Relaxed crystal structures

NiHf(BO3)2 (P2/c), relaxed in r2SCAN+U:
{"group": "P2/c", "cell": {"a": 5.676, "b": 4.734, "c": 7.476, "beta": 104.09}, "sites": [["Ni", "2a", 0, 0, 0], ["Hf", "2b", 0.5, 0.5, 0], ["B", "2f", 0.5, -0.0052, 0.25], ["B", "2e", 0, 0.4892, 0.25], ["O", "2f", 0.5, 0.2892, 0.25], ["O", "2e", 0, 0.2028, 0.25], ["O", "4g", 0.6405, 0.8531, 0.3965], ["O", "4g", 0.8506, 0.6402, 0.1058]]}
